Relaxed surfaces of MgHg3Se4 (P-43m)

Miller indices refer to the conventional cell with roughly a = 6.2 Å. A slab's termination, or an adsorbate's site, needn't be the most stable one. Unless it was free, the lattice is the bulk crystal's, which may come from another functional.

A (320) slab (21 Hg, 7 Mg and 28 Se atoms), relaxed in r2SCAN+rVV10 with the first 26 atoms held:
56
Lattice="6.0892 0 0 0 21.9549 0 0 0 27.8307" pbc="T T F"
Hg 3.045 9.289 11.382
Mg 0 20.266 11.382
Se 1.482 11.411 11.749
Se 4.607 0.366 11.793
Hg 0 2.533 12.227
Hg 3.045 13.511 12.227
Se 4.607 4.7 12.66
Se 1.482 15.611 12.704
Mg 0 6.755 13.071
Hg 3.045 17.733 13.071
Se 1.482 19.855 13.437
Se 4.607 8.811 13.482
Hg 3.045 0 13.915
Hg 0 10.977 13.915
Se 4.607 13.144 14.349
Se 1.482 2.1 14.393
Hg 3.045 4.222 14.76
Mg 0 15.2 14.76
Se 1.482 6.344 15.126
Se 4.607 17.255 15.171
Hg 3.045 8.444 15.604
Hg 0 19.422 15.604
Se 4.607 21.588 16.038
Se 1.482 10.544 16.082
Mg 0 1.689 16.449
Hg 3.045 12.666 16.449
Se 4.344 1.564 7.504
Se 4.461 5.665 8.207
Hg 6.015 21.902 8.288
Mg 5.596 3.484 8.62
Se 4.361 9.889 9.137
Se 1.6 20.424 9.3
Hg 5.629 7.687 9.423
Hg 2.95 0.7 9.729
Se 4.389 13.979 9.971
Se 1.516 2.987 10.079
Mg 5.587 11.802 10.243
Hg 3.178 5.117 10.417
Se 4.428 18.358 10.863
Se 1.5 7.134 11.047
Hg 5.54 16.053 11.038
Hg 2.526 16.865 16.742
Se 4.658 3.804 16.824
Se 1.3 14.626 16.923
Hg 0.131 5.925 17.402
Hg 2.525 21.135 17.559
Se 4.636 8.096 17.725
Se 1.338 18.894 17.859
Mg 6.042 10.254 18.136
Hg 2.624 3.36 18.365
Se 4.8 12.473 18.539
Se 1.275 1.203 18.621
Hg 2.588 7.542 19.229
Hg 3.033 11.116 19.543
Se 1.4 5.322 19.626
Se 1.261 9.589 20.297

A (110) slab (9 Hg, 3 Mg and 12 Se atoms), relaxed in r2SCAN+rVV10 with the first 8 atoms held:
24
Lattice="6.0892 0 0 0 8.6114 0 0 0 25.1411" pbc="T T F"
Hg 3.045 2.153 11.523
Se 1.482 4.306 11.466
Hg 3.045 6.459 11.523
Se 1.482 0 11.579
Mg 0 0 13.675
Se 4.607 2.096 13.675
Hg 0 4.306 13.675
Se 4.607 6.515 13.675
Se 1.492 0 6.97
Se 1.342 4.306 7.112
Hg 2.648 2.182 7.786
Hg 2.648 6.43 7.786
Hg 0.168 0 9.225
Mg 0.027 4.306 9.31
Se 4.677 2.176 9.415
Se 4.677 6.435 9.415
Se 1.55 0 15.727
Se 1.569 4.306 15.827
Hg 3.167 2.137 15.961
Hg 3.167 6.475 15.961
Mg 5.723 4.306 17.436
Hg 5.684 0 17.466
Se 4.53 2.209 18.202
Se 4.53 6.402 18.202

A (110) slab (9 Hg, 3 Mg and 12 Se atoms), relaxed in r2SCAN+rVV10:
24
Lattice="6.0892 0 0 0 8.6114 0 0 0 27.2371" pbc="T T F"
Se 1.25 4.484 7.009
Hg 3.003 3.144 7.964
Se 4.315 6.291 9.04
Mg 6.052 4.297 9.144
Se 4.807 1.997 9.273
Hg 6.027 7.737 10.062
Hg 3.25 2.454 11.302
Se 1.411 4.319 11.378
Hg 3.158 6.364 11.426
Se 1.655 0.064 11.587
Se 4.517 1.971 13.619
Hg 0.019 4.084 13.619
Se 4.673 6.416 13.619
Mg 0.069 8.553 13.619
Se 1.655 0.064 15.65
Hg 3.158 6.364 15.811
Hg 3.25 2.454 15.936
Se 1.411 4.319 15.859
Hg 6.027 7.737 17.175
Se 4.807 1.997 17.964
Mg 6.052 4.297 18.093
Se 4.315 6.291 18.197
Hg 3.003 3.144 19.274
Se 1.25 4.484 20.228

A (110) slab (15 Hg, 5 Mg and 20 Se atoms), relaxed in r2SCAN+rVV10:
40
Lattice="6.0892 0 0 0 8.6114 0 0 0 35.8486" pbc="T T F"
Se 1.255 4.522 7.026
Hg 3.002 3.17 7.973
Se 4.335 6.328 9.023
Mg 6.054 4.317 9.157
Se 4.804 2.018 9.278
Hg 6.03 7.764 10.09
Hg 3.245 2.464 11.309
Se 1.389 4.313 11.405
Hg 3.115 6.351 11.369
Se 1.659 0.074 11.629
Se 4.525 2.006 13.625
Se 4.676 6.427 13.553
Mg 0.027 8.575 13.633
Hg 0.017 4.111 13.694
Hg 3.087 6.541 15.638
Se 1.483 0.023 15.742
Se 1.51 4.351 15.849
Hg 3.046 2.204 15.858
Se 4.689 2.119 17.924
Mg 6.081 4.283 17.924
Se 4.503 6.314 17.924
Hg 6.081 8.393 17.924
Hg 3.046 2.204 19.99
Se 1.51 4.351 20
Se 1.483 0.023 20.107
Hg 3.087 6.541 20.211
Se 4.525 2.006 22.224
Hg 0.017 4.111 22.155
Mg 0.027 8.575 22.215
Se 4.676 6.427 22.296
Se 1.659 0.074 24.22
Se 1.389 4.313 24.443
Hg 3.245 2.464 24.54
Hg 3.115 6.351 24.48
Hg 6.03 7.764 25.758
Se 4.804 2.018 26.571
Mg 6.054 4.317 26.691
Se 4.335 6.328 26.825
Hg 3.002 3.17 27.876
Se 1.255 4.522 28.823
